Relaxed crystal structures

Co2MnAl (P4/mmm), relaxed in r2SCAN:
{"group": "P4/mmm", "cell": {"a": 2.884, "c": 5.601}, "sites": [["Al", "1a", 0, 0, 0], ["Mn", "1b", 0, 0, 0.5], ["Co", "2h", 0.5, 0.5, 0.2498]]}

Co2AlGe (Fm-3m), relaxed in r2SCAN:
{"group": "Fm-3m", "cell": {"a": 5.687}, "sites": [["Co", "8c", 0.25, 0.25, 0.25], ["Ge", "4a", 0, 0, 0], ["Al", "4b", 0.5, 0.5, 0.5]]}

Co4Al3Ge (Im-3m), relaxed in r2SCAN:
{"group": "Im-3m", "cell": {"a": 5.683}, "sites": [["Ge", "2a", 0, 0, 0], ["Al", "6b", 0, 0.5, 0.5], ["Co", "8c", 0.25, 0.25, 0.25]]}

MnCo7Al6 (R-3), relaxed in r2SCAN:
{"group": "R-3", "cell": {"a": 10.591, "c": 4.903}, "sites": [["Mn", "3a", 0, 0, 0], ["Co", "3b", 0, 0, 0.5], ["Al", "18f", 0.2368, 0.1894, 0.3308], ["Co", "18f", 0.2392, 0.1912, 0.8328]]}

MnCo4Al3 (Im-3m), relaxed in r2SCAN:
{"group": "Im-3m", "cell": {"a": 5.657}, "sites": [["Mn", "2a", 0, 0, 0], ["Al", "6b", 0, 0.5, 0.5], ["Co", "8c", 0.25, 0.25, 0.25]]}

MnCo4InAl2 (I4/mmm), relaxed in r2SCAN:
{"group": "I4/mmm", "cell": {"a": 5.912, "c": 5.771}, "sites": [["Mn", "2a", 0, 0, 0], ["In", "2b", 0, 0, 0.5], ["Al", "4c", 0, 0.5, 0], ["Co", "8f", 0.25, 0.25, 0.25]]}

MnCo7Ga3Al3 (R3), relaxed in r2SCAN:
{"group": "R3", "cell": {"a": 10.673, "c": 4.943}, "sites": [["Mn", "3a", 0, 0, 0], ["Co", "3a", 0, 0, 0.4936], ["Al", "9b", 0.2363, 0.1905, 0.3185], ["Ga", "9b", 0.7662, 0.8144, 0.6643], ["Co", "9b", 0.2406, 0.1929, 0.8214], ["Co", "9b", 0.7594, 0.8055, 0.1616]]}

MnCo3GaAl (P3m1), relaxed in r2SCAN:
{"group": "P3m1", "cell": {"a": 4.034, "c": 4.964}, "sites": [["Mn", "1a", 0, 0, 0], ["Co", "1a", 0, 0, 0.4952], ["Al", "1c", "2/3", "1/3", 0.3136], ["Co", "1c", "2/3", "1/3", 0.8201], ["Ga", "1b", "1/3", "2/3", 0.6704], ["Co", "1b", "1/3", "2/3", 0.1666]]}

Mn2Co3Al (P63/mmc), relaxed in r2SCAN:
{"group": "P6_3/mmc", "cell": {"a": 4.727, "c": 7.894}, "sites": [["Mn", "4f", "1/3", "2/3", 0.0696], ["Al", "2a", 0, 0, 0], ["Co", "6h", 0.8279, 0.6558, 0.25]]}
